Relaxed structures from a DFT study of interstitial H near the interface of Si3N4 on Si(001)

They can include metastable forms and reference structures, such as a clean host or a free molecule. Learned potentials proposed many of the starting structures, and made any amorphous part.

A periodic cell (H19N72Si163, charge -1), relaxed in r2SCAN:
254
Lattice="11.5491 0 0 0 11.5491 0 0.5542 0.4135 28.1478" pbc="T T T"
N 6.845 3.538 0.005
N 11.387 5.031 0.061
Si 6.567 8.954 0.06
N 6.551 10.642 0.11
H 0.129 5.973 0.294
N 4.031 3.939 0.453
N 4.153 0.219 0.559
Si 9.713 0.459 0.801
Si 9.92 4.558 0.978
Si 9.72 8.465 0.973
Si 2.471 3.47 1.144
Si 5.636 3.805 1.21
Si 2.543 11.522 1.236
Si 2.812 7.735 1.315
Si 5.641 11.421 1.413
Si 5.204 7.831 1.539
Si 9.966 2.374 2.215
Si 2.123 5.677 2.338
Si 9.768 6.393 2.368
Si 5.885 5.809 2.505
Si 9.631 10.21 2.475
Si 5.986 1.926 2.57
Si 2.157 9.64 2.568
Si 2.258 1.811 2.694
Si 5.715 9.678 2.919
Si 8.03 2.17 3.713
Si 0.181 6.059 3.696
Si 0.196 2.152 3.784
Si 7.872 6.054 3.765
Si 0.097 9.887 3.763
Si 3.962 5.779 3.88
Si 7.823 9.852 3.941
Si 4.136 1.94 4.042
Si 3.837 9.734 4.209
Si 0.183 4.113 5.106
Si 7.929 4.083 5.113
Si 0.166 7.929 5.141
Si 0.161 0.227 5.192
Si 7.889 0.276 5.214
Si 7.85 7.892 5.236
Si 4.042 3.933 5.297
Si 3.942 7.704 5.319
Si 4 0.126 5.477
Si 9.829 4.062 6.512
Si 9.806 7.863 6.548
Si 9.802 0.184 6.591
Si 2.061 4.032 6.563
Si 6.017 4.039 6.555
Si 2.015 7.845 6.616
Si 5.927 7.843 6.595
Si 2.012 0.2 6.68
Si 6.006 0.192 6.671
Si 9.812 2.152 7.904
Si 9.809 5.953 7.926
Si 9.796 9.778 7.934
Si 2.045 2.151 7.977
Si 5.973 2.151 7.969
Si 2.053 5.932 7.959
Si 5.963 5.935 7.953
Si 2.062 9.771 7.968
Si 5.963 9.764 7.961
Si 11.689 2.15 9.338
Si 4.01 2.152 9.292
Si 7.91 2.155 9.303
Si 11.706 5.937 9.33
Si 4.007 5.955 9.286
Si 7.885 5.953 9.304
Si 7.875 9.745 9.325
Si 4.012 9.774 9.301
Si 11.704 9.755 9.336
Si 4.016 0.184 10.595
Si 7.888 0.187 10.591
Si 11.714 0.178 10.623
Si 4 4.066 10.68
Si 7.879 4.067 10.707
Si 11.716 4.062 10.731
Si 4.007 7.847 10.697
Si 7.863 7.826 10.732
Si 11.718 7.832 10.73
Si 5.952 0.221 11.913
Si 2.102 0.206 11.956
Si 5.919 4.085 12.035
Si 9.794 11.676 11.956
Si 2.106 4.084 12.085
Si 9.798 4.075 12.076
Si 2.102 7.838 12.102
Si 5.912 7.825 12.091
Si 9.792 7.79 12.089
Si 2.14 2.11 13.347
Si 5.88 2.127 13.302
Si 9.804 2.063 13.255
Si 9.799 9.762 13.341
Si 2.076 9.854 13.324
Si 5.981 9.864 13.264
Si 5.874 5.911 13.55
Si 2.124 5.946 13.578
Si 9.804 5.926 13.57
Si 7.854 2.018 14.52
Si 11.72 2.029 14.591
Si 4.053 10.019 14.565
Si 7.866 9.734 14.665
Si 11.714 9.787 14.712
Si 4.023 2.192 14.783
Si 7.81 5.85 14.904
Si 11.753 5.934 14.981
Si 4.006 5.935 15.099
Si 7.854 11.712 15.909
Si 4.12 8.215 15.965
Si 11.649 11.731 16.021
Si 4.009 0.284 16.114
Si 7.871 3.753 16.056
Si 11.707 3.801 16.092
Si 7.769 7.866 16.137
Si 11.841 7.983 16.241
Si 3.994 3.816 16.542
H 9.593 9.795 17.187
Si 9.678 0.679 17.274
Si 9.789 3.136 17.268
Si 9.737 8.3 17.296
Si 5.906 8.527 17.448
Si 2.354 8.693 17.38
Si 6.027 11.681 17.354
Si 2.005 11.789 17.39
Si 6.163 3.222 17.577
Si 1.809 3.321 17.703
N 6.065 10.129 18.182
N 2.121 10.255 18.272
N 6.277 1.527 18.45
N 1.665 1.649 18.498
N 2.772 7.451 18.556
H 6.403 6.704 18.834
N 5.662 7.393 18.757
N 9.789 3.973 18.883
N 6.653 4.341 18.91
N 1.327 4.533 18.933
H 11.579 7.199 18.92
H 6.83 10.09 18.867
N 4.006 5.108 19.418
Si 4.178 6.851 19.393
Si 9.934 11.147 19.375
Si 1.357 7.354 19.543
N 11.138 9.882 19.454
Si 9.828 8.703 19.599
Si 8.217 4.082 19.659
Si 11.324 4.244 19.743
Si 1.251 10.15 19.788
Si 0.783 1.366 20.034
H 4.185 2.326 20.109
Si 5.384 4.352 20.107
N 8.752 10.074 20.113
N 10.674 0.858 20.219
Si 6.451 1.624 20.169
Si 2.448 4.909 20.247
H 10.063 1.654 20.359
N 5.016 2.671 20.598
N 7.725 2.663 20.644
N 0.498 2.922 20.645
N 1.651 8.744 20.566
N 1.742 6.343 20.821
N 1.594 11.539 20.811
H 4.012 10.241 20.86
N 9.303 7.759 20.984
H 6.16 8.703 20.981
N 8.38 5.059 21.085
N 4.167 7.145 21.186
N 10.946 5.063 21.26
N 5.978 0.574 21.496
Si 2.592 7.721 21.533
N 5.762 5.01 21.647
H 6.555 5.643 21.646
Si 8.369 9.218 21.588
Si 9.6 6.154 21.678
N 6.635 9.223 21.72
N 3.082 4.351 21.78
N 4 10.393 21.871
Si 11.241 3.48 22.028
Si 8.287 3.604 22.001
Si 4.896 1.751 22.22
Si 4.283 5.674 22.194
Si 2.649 11.453 22.222
N 3.187 1.569 22.336
Si 5.707 10.552 22.294
N 9.767 2.773 22.353
H 11.602 8.751 22.469
Si 2.496 3.103 22.822
H 11.034 11.562 22.788
N 11.316 7.967 23.045
N 2.426 8.073 23.119
N 0.815 3.025 23.199
N 8.973 9.536 23.222
N 9.295 6.413 23.414
N 7.99 3.808 23.706
N 8.228 0.937 23.839
N 5.461 2.038 23.82
Si 9.826 8.082 23.827
N 2.11 10.833 23.801
N 10.901 11.52 23.798
Si 9.107 2.41 23.888
N 4.228 5.925 23.894
Si 1.113 7.426 23.93
N 6.057 10.823 23.993
N 1.365 5.78 24.07
H 4.457 7.923 24.209
Si 9.24 11.073 24.171
Si 2.68 9.239 24.324
N 3.089 3.519 24.352
Si 6.61 0.869 24.454
H 0.606 5.267 24.513
Si 8.397 5.327 24.482
Si 2.83 5.196 24.733
N 4.321 8.817 24.673
Si 11.983 2.736 24.829
Si 0.805 11.535 24.769
N 7.043 6.296 24.872
Si 5.497 5.637 25.013
N 10.277 2.511 25.053
Si 4.464 2.797 25.078
N 1.413 8.427 25.325
Si 5.574 9.757 25.287
N 1.3 1.483 25.515
N 10.101 8.396 25.547
N 5.238 4.138 25.784
N 8.809 10.834 25.841
N 11.949 4.082 25.88
N 9.117 4.881 26.004
N 11.894 10.71 26.139
N 6.582 1.007 26.182
Si 10.309 3.72 26.243
N 3.927 1.719 26.297
N 6.986 8.838 26.255
Si 11.669 9.033 26.265
Si 8.819 9.222 26.349
Si 6.769 7.08 26.433
N 2.814 5.337 26.467
N 4.744 10.576 26.499
N 5.191 6.52 26.551
Si 2.306 1.713 26.935
Si 5.038 0.624 26.999
H 4.067 10.021 27.007
Si 8.011 11.936 27.032
Si 1.414 4.573 27.146
Si 4.439 5.067 27.068
H 10.278 3.246 27.62
Si 8.584 5.083 27.68
N 7.799 6.587 27.665
Si 11.997 11.076 27.825
N 9.05 1.33 27.878
N 2.061 3.181 27.914
H 2.987 8.338 28.029
N 11.604 9.244 28.021
N 2.04 11.88 27.979
H 7.739 2.984 28.106
H 8.379 7.315 28.071
N 8.844 9.005 28.054

A periodic cell (H19N72Si163, charge +1), relaxed in HSE06:
254
Lattice="11.5491 0 0 0 11.5491 0 0.5542 0.4135 28.1478" pbc="T T T"
N 6.863 3.531 0.031
Si 6.56 8.942 0.046
N 11.406 5.005 0.101
N 6.544 10.629 0.12
H 0.096 5.975 0.264
N 4.042 3.944 0.469
N 4.153 0.216 0.575
Si 9.711 0.448 0.81
Si 9.926 4.545 0.986
Si 9.717 8.466 0.968
Si 2.487 3.464 1.15
Si 5.644 3.801 1.218
Si 2.546 11.518 1.243
Si 2.819 7.724 1.348
Si 5.64 11.409 1.417
Si 5.212 7.828 1.561
Si 9.965 2.361 2.223
Si 2.127 5.66 2.35
Si 9.773 6.385 2.373
Si 5.889 5.804 2.516
Si 9.633 10.199 2.486
Si 5.989 1.915 2.578
Si 2.168 9.639 2.587
Si 2.268 1.806 2.708
Si 5.717 9.676 2.936
Si 8.034 2.158 3.727
Si 0.186 6.053 3.703
Si 0.2 2.147 3.791
Si 7.878 6.049 3.775
Si 0.101 9.882 3.771
Si 3.968 5.77 3.89
Si 7.827 9.848 3.957
Si 4.146 1.93 4.059
Si 3.842 9.737 4.229
Si 0.181 4.108 5.112
Si 7.929 4.077 5.118
Si 0.168 7.925 5.142
Si 0.164 0.223 5.196
Si 7.894 0.27 5.229
Si 7.854 7.885 5.243
Si 4.046 3.927 5.304
Si 3.95 7.698 5.318
Si 4.005 0.124 5.5
Si 9.827 4.058 6.518
Si 9.809 0.179 6.603
Si 2.061 4.032 6.563
Si 6.02 4.032 6.561
Si 2.021 7.847 6.612
Si 5.93 7.838 6.599
Si 9.81 7.859 6.553
Si 2.011 0.203 6.69
Si 6.014 0.187 6.688
Si 9.81 2.151 7.917
Si 9.811 5.949 7.935
Si 5.977 2.149 7.981
Si 2.036 2.155 7.986
Si 2.052 5.933 7.958
Si 5.967 5.932 7.959
Si 2.066 9.767 7.973
Si 5.971 9.755 7.974
Si 9.805 9.768 7.951
Si 4.006 2.156 9.293
Si 7.909 2.152 9.316
Si 11.684 2.152 9.348
Si 7.887 5.95 9.311
Si 11.71 5.934 9.335
Si 4.007 5.958 9.283
Si 7.883 9.739 9.338
Si 11.715 9.745 9.349
Si 4.017 9.774 9.304
Si 4.014 0.186 10.591
Si 7.889 0.184 10.599
Si 11.713 0.175 10.621
Si 3.996 4.072 10.677
Si 7.88 4.068 10.712
Si 11.713 4.063 10.738
Si 4.012 7.847 10.696
Si 7.871 7.82 10.738
Si 11.724 7.818 10.744
Si 5.947 0.222 11.916
Si 2.1 0.204 11.952
Si 5.913 4.087 12.037
Si 9.797 11.671 11.961
Si 2.108 4.082 12.091
Si 9.796 4.076 12.088
Si 2.116 7.831 12.118
Si 5.916 7.829 12.096
Si 9.795 7.787 12.107
Si 2.14 2.104 13.345
Si 5.882 2.127 13.303
Si 9.808 2.06 13.256
Si 2.07 9.856 13.325
Si 5.977 9.87 13.272
Si 9.795 9.762 13.353
Si 2.134 5.93 13.595
Si 5.881 5.913 13.554
Si 9.801 5.921 13.591
Si 7.856 2.02 14.513
Si 11.724 2.027 14.589
Si 4.045 10.016 14.562
Si 7.861 9.738 14.675
Si 11.708 9.783 14.712
Si 4.023 2.187 14.775
Si 7.81 5.852 14.916
Si 11.759 5.929 14.985
Si 4.023 5.926 15.102
Si 7.858 11.725 15.911
Si 4.11 8.217 15.967
Si 11.649 11.732 16.018
Si 4.013 0.277 16.113
Si 7.878 3.74 16.06
Si 11.706 3.793 16.095
Si 7.768 7.87 16.148
Si 11.835 7.983 16.243
Si 3.986 3.805 16.546
H 9.613 9.81 17.133
Si 9.689 0.673 17.276
Si 9.791 3.139 17.286
Si 9.74 8.317 17.303
Si 2.348 8.684 17.389
Si 6.031 11.694 17.359
Si 2.001 11.79 17.396
Si 5.896 8.535 17.453
Si 6.174 3.22 17.607
Si 1.802 3.315 17.721
N 6.086 10.138 18.162
N 2.117 10.251 18.256
N 6.265 1.544 18.456
N 1.665 1.648 18.492
N 2.76 7.437 18.546
N 5.633 7.403 18.747
H 6.847 10.098 18.849
N 9.79 3.971 18.888
N 6.655 4.342 18.916
N 1.326 4.526 18.938
H 6.411 6.776 18.911
H 11.579 7.209 18.901
N 4.003 5.101 19.415
Si 4.163 6.845 19.4
N 11.149 9.879 19.439
Si 9.948 11.143 19.384
Si 1.352 7.349 19.543
Si 9.836 8.709 19.61
Si 8.22 4.084 19.673
Si 11.324 4.238 19.758
Si 1.26 10.149 19.786
Si 0.793 1.364 20.041
H 4.179 2.334 20.138
Si 5.383 4.358 20.12
N 8.77 10.076 20.118
N 10.689 0.859 20.209
Si 6.44 1.646 20.186
Si 2.449 4.908 20.256
H 10.08 1.64 20.416
N 5.014 2.68 20.614
N 7.723 2.673 20.649
N 1.658 8.739 20.554
N 0.505 2.919 20.653
N 1.736 6.34 20.82
N 1.612 11.538 20.801
H 4.017 10.243 20.879
N 9.309 7.764 20.987
H 6.166 8.714 20.997
N 8.385 5.063 21.09
N 4.158 7.139 21.183
N 10.944 5.055 21.267
N 5.979 0.586 21.502
Si 2.586 7.717 21.535
N 5.764 5.022 21.648
Si 8.379 9.224 21.599
H 6.561 5.646 21.653
Si 9.606 6.159 21.692
N 6.648 9.244 21.72
N 3.086 4.353 21.784
N 4.01 10.405 21.886
Si 11.243 3.476 22.039
Si 8.297 3.609 22.01
Si 4.897 1.752 22.238
Si 4.28 5.673 22.201
Si 2.655 11.458 22.23
N 3.188 1.574 22.338
Si 5.715 10.563 22.307
N 9.769 2.762 22.351
H 11.605 8.739 22.485
Si 2.498 3.107 22.83
H 11.03 11.565 22.809
N 11.315 7.948 23.048
N 2.421 8.076 23.119
N 0.82 3.032 23.208
N 8.985 9.541 23.228
N 9.287 6.42 23.42
N 8.007 3.812 23.71
N 5.462 2.032 23.835
Si 9.828 8.084 23.832
N 2.102 10.841 23.8
N 10.898 11.531 23.817
N 8.232 0.94 23.861
Si 9.115 2.409 23.895
N 4.231 5.923 23.901
Si 1.115 7.422 23.939
N 6.065 10.822 24.005
N 1.376 5.779 24.093
H 4.441 7.928 24.233
Si 9.241 11.075 24.188
Si 2.672 9.248 24.32
N 3.091 3.514 24.362
Si 6.614 0.867 24.471
H 0.621 5.269 24.543
Si 8.401 5.329 24.492
Si 2.839 5.19 24.749
N 4.311 8.829 24.68
Si 11.995 2.743 24.84
Si 0.805 11.542 24.778
N 7.044 6.289 24.891
Si 5.495 5.636 25.023
N 10.289 2.528 25.055
Si 4.464 2.791 25.091
N 1.407 8.438 25.321
Si 5.57 9.76 25.297
N 1.305 1.485 25.53
N 10.102 8.404 25.55
N 5.232 4.137 25.793
N 11.958 4.083 25.898
N 8.804 10.831 25.855
N 9.125 4.889 26.015
N 11.897 10.716 26.147
N 6.581 1.002 26.198
N 3.93 1.714 26.314
Si 10.315 3.727 26.25
N 6.984 8.834 26.277
Si 11.664 9.042 26.261
Si 6.77 7.07 26.447
Si 8.82 9.221 26.357
N 2.819 5.328 26.484
N 4.752 10.57 26.519
N 5.191 6.515 26.559
Si 2.311 1.709 26.949
Si 5.042 0.618 27.012
H 4.051 10.024 27
Si 8.006 11.928 27.047
Si 4.442 5.061 27.078
Si 1.424 4.563 27.165
H 10.257 3.235 27.626
Si 8.587 5.08 27.687
N 7.791 6.58 27.69
Si 11.996 11.074 27.83
N 9.04 1.316 27.906
N 2.074 3.175 27.936
N 11.598 9.251 28.021
N 2.035 11.88 28
H 7.757 2.978 28.13
H 8.38 7.312 28.076
H 2.997 8.323 28.065
N 8.84 8.995 28.062

A periodic cell (H19N72Si163, charge -1), relaxed in HSE06:
254
Lattice="11.5491 0 0 0 11.5491 0 0.5542 0.4135 28.1478" pbc="T T T"
N 6.879 3.532 0.038
Si 6.563 8.943 0.012
N 11.424 5.004 0.11
N 6.555 10.63 0.116
H 0.093 5.983 0.246
N 4.05 3.944 0.473
N 4.159 0.216 0.57
Si 9.714 0.451 0.794
Si 9.724 8.476 0.946
Si 9.934 4.544 0.972
Si 2.494 3.459 1.137
Si 5.652 3.801 1.212
Si 2.549 11.519 1.224
Si 2.827 7.72 1.341
Si 5.646 11.404 1.403
Si 5.222 7.833 1.542
Si 9.967 2.361 2.214
Si 2.132 5.656 2.341
Si 9.777 6.387 2.36
Si 5.893 5.808 2.506
Si 9.639 10.2 2.477
Si 5.992 1.911 2.57
Si 2.172 9.64 2.575
Si 2.27 1.803 2.698
Si 5.72 9.674 2.926
Si 8.036 2.156 3.721
Si 0.187 6.052 3.695
Si 0.202 2.144 3.784
Si 7.882 6.05 3.765
Si 0.105 9.879 3.765
Si 3.971 5.771 3.882
Si 7.83 9.845 3.948
Si 4.147 1.928 4.051
Si 3.845 9.737 4.218
Si 0.18 4.107 5.107
Si 7.929 4.077 5.112
Si 0.168 7.922 5.139
Si 0.165 0.221 5.192
Si 7.895 0.267 5.223
Si 7.855 7.884 5.238
Si 4.046 3.927 5.297
Si 3.949 7.699 5.312
Si 4.005 0.123 5.493
Si 9.826 4.057 6.516
Si 9.809 0.177 6.601
Si 2.061 4.03 6.56
Si 6.019 4.029 6.556
Si 2.022 7.845 6.611
Si 5.929 7.836 6.594
Si 9.81 7.857 6.553
Si 2.011 0.201 6.688
Si 6.013 0.184 6.683
Si 9.808 2.149 7.917
Si 9.808 5.947 7.938
Si 5.974 2.146 7.978
Si 2.034 2.153 7.986
Si 2.05 5.931 7.959
Si 5.963 5.929 7.955
Si 2.064 9.765 7.973
Si 5.968 9.752 7.97
Si 9.802 9.766 7.953
Si 7.903 2.149 9.317
Si 4.004 2.154 9.295
Si 7.878 5.945 9.312
Si 11.707 5.932 9.339
Si 4.005 5.955 9.287
Si 7.876 9.735 9.339
Si 4.016 9.771 9.304
Si 11.682 2.151 9.351
Si 11.713 9.743 9.353
Si 4.01 0.182 10.593
Si 7.878 0.181 10.6
Si 11.71 0.174 10.627
Si 3.993 4.069 10.684
Si 7.87 4.064 10.717
Si 11.71 4.061 10.745
Si 4.009 7.845 10.701
Si 7.86 7.815 10.741
Si 11.721 7.817 10.751
Si 5.939 0.225 11.926
Si 2.099 0.203 11.958
Si 9.786 11.665 11.96
Si 2.106 4.078 12.101
Si 5.905 4.083 12.052
Si 9.787 4.071 12.09
Si 2.115 7.828 12.126
Si 5.909 7.828 12.109
Si 9.784 7.777 12.107
Si 5.861 2.124 13.327
Si 9.792 2.052 13.255
Si 2.066 9.854 13.333
Si 5.966 9.874 13.283
Si 2.139 2.099 13.356
Si 9.78 9.753 13.35
Si 2.136 5.929 13.608
Si 5.87 5.912 13.57
Si 9.795 5.914 13.596
Si 7.845 2.022 14.525
Si 11.71 2.013 14.579
Si 4.037 10.028 14.581
Si 7.853 9.747 14.686
Si 11.691 9.759 14.706
Si 4.006 2.204 14.816
Si 7.804 5.847 14.925
Si 11.754 5.904 14.989
Si 4.018 5.919 15.134
Si 7.848 11.733 15.934
Si 4.11 8.224 15.977
Si 11.623 11.709 15.999
Si 3.992 0.284 16.144
Si 7.864 3.737 16.076
Si 11.743 3.764 16.088
Si 7.763 7.875 16.151
Si 11.833 7.963 16.244
Si 3.982 3.811 16.621
H 9.623 9.807 17.112
Si 9.69 0.69 17.289
Si 9.805 3.163 17.27
Si 9.74 8.317 17.303
Si 2.347 8.669 17.404
Si 6.021 11.722 17.394
Si 1.949 11.766 17.401
Si 5.896 8.548 17.471
Si 6.173 3.225 17.658
Si 1.791 3.317 17.788
N 6.078 10.152 18.166
N 2.085 10.226 18.259
N 1.533 1.605 18.448
N 6.278 1.563 18.466
N 2.783 7.412 18.517
N 9.796 4.013 18.843
N 1.211 4.649 18.8
H 6.376 6.711 18.814
N 5.654 7.423 18.759
N 6.687 4.337 18.937
H 11.574 7.158 18.866
H 6.799 10.11 18.894
N 4.104 5.13 19.401
Si 4.18 6.838 19.423
N 11.125 9.889 19.449
Si 9.938 11.161 19.418
Si 1.366 7.185 19.488
Si 9.823 8.72 19.612
Si 8.25 4.066 19.657
Si 11.332 4.301 19.706
H 2.811 3.198 19.779
Si 1.243 10.092 19.804
Si 0.773 1.366 20.041
N 8.749 10.082 20.114
Si 6.444 1.715 20.226
Si 5.417 4.348 20.193
Si 2.554 4.641 20.172
N 10.669 0.861 20.271
H 10.052 1.643 20.458
N 1.591 8.627 20.512
N 7.871 2.619 20.606
N 0.494 2.96 20.6
N 5.175 2.753 20.735
N 1.816 6.19 20.75
N 1.599 11.512 20.798
H 3.972 10.113 20.943
N 9.293 7.774 20.986
N 8.406 5.054 21.07
H 6.118 8.664 21.073
N 10.949 5.096 21.243
N 4.159 7.191 21.189
N 6.012 0.59 21.514
Si 2.538 7.616 21.495
H 6.538 5.87 21.591
Si 8.351 9.227 21.59
N 5.825 5.161 21.669
Si 9.6 6.159 21.671
N 6.628 9.246 21.734
N 3.179 4.413 21.873
N 4.006 10.419 21.912
Si 11.275 3.523 22.004
Si 8.328 3.602 21.979
Si 4.907 1.829 22.157
Si 4.305 5.72 22.212
Si 2.667 11.498 22.21
Si 5.712 10.601 22.285
N 3.193 1.597 22.355
N 9.817 2.801 22.371
H 11.6 8.696 22.417
Si 2.552 3.147 22.832
H 11.026 11.574 22.795
N 11.307 7.954 23.039
N 2.4 8.069 23.076
N 0.853 3.077 23.182
N 8.973 9.552 23.222
N 9.277 6.428 23.408
N 8.019 3.811 23.695
N 5.451 2.047 23.827
Si 9.819 8.091 23.808
N 2.096 10.857 23.784
N 10.894 11.536 23.804
N 8.239 0.96 23.864
Si 9.138 2.425 23.885
N 4.244 5.967 23.934
Si 1.109 7.434 23.925
N 6.069 10.837 24.001
N 1.375 5.801 24.12
H 4.426 7.923 24.248
Si 9.236 11.089 24.171
Si 2.67 9.26 24.253
Si 6.601 0.895 24.442
N 3.074 3.528 24.411
Si 8.405 5.325 24.469
H 0.622 5.285 24.56
Si 2.852 5.215 24.747
N 4.296 8.839 24.67
Si 12.025 2.769 24.807
Si 0.805 11.553 24.756
N 7.059 6.287 24.906
N 10.315 2.528 25.047
Si 5.506 5.642 25.028
Si 4.473 2.799 25.077
N 1.409 8.463 25.295
Si 5.558 9.776 25.267
N 1.306 1.495 25.517
N 10.105 8.408 25.535
N 5.243 4.142 25.803
N 8.812 10.839 25.849
N 11.97 4.09 25.9
N 9.133 4.883 26.006
N 11.889 10.733 26.133
N 6.586 1.007 26.19
Si 10.331 3.723 26.236
Si 11.669 9.056 26.23
N 3.939 1.721 26.315
N 6.995 8.835 26.279
Si 8.828 9.227 26.339
Si 6.788 7.068 26.45
N 2.829 5.351 26.499
N 4.772 10.567 26.527
N 5.213 6.519 26.585
Si 2.317 1.716 26.924
Si 5.05 0.624 26.996
H 4.025 10.041 26.955
Si 8.006 11.933 27.027
Si 4.451 5.067 27.076
Si 1.438 4.572 27.156
H 10.271 3.242 27.62
Si 8.6 5.078 27.67
N 7.811 6.581 27.699
Si 12 11.081 27.809
N 9.033 1.318 27.907
N 2.081 3.179 27.933
N 8.848 9.002 28.05
N 11.605 9.259 28.004
N 2.037 11.887 27.988
H 7.766 2.978 28.124
H 8.412 7.311 28.067
H 2.996 8.317 28.062
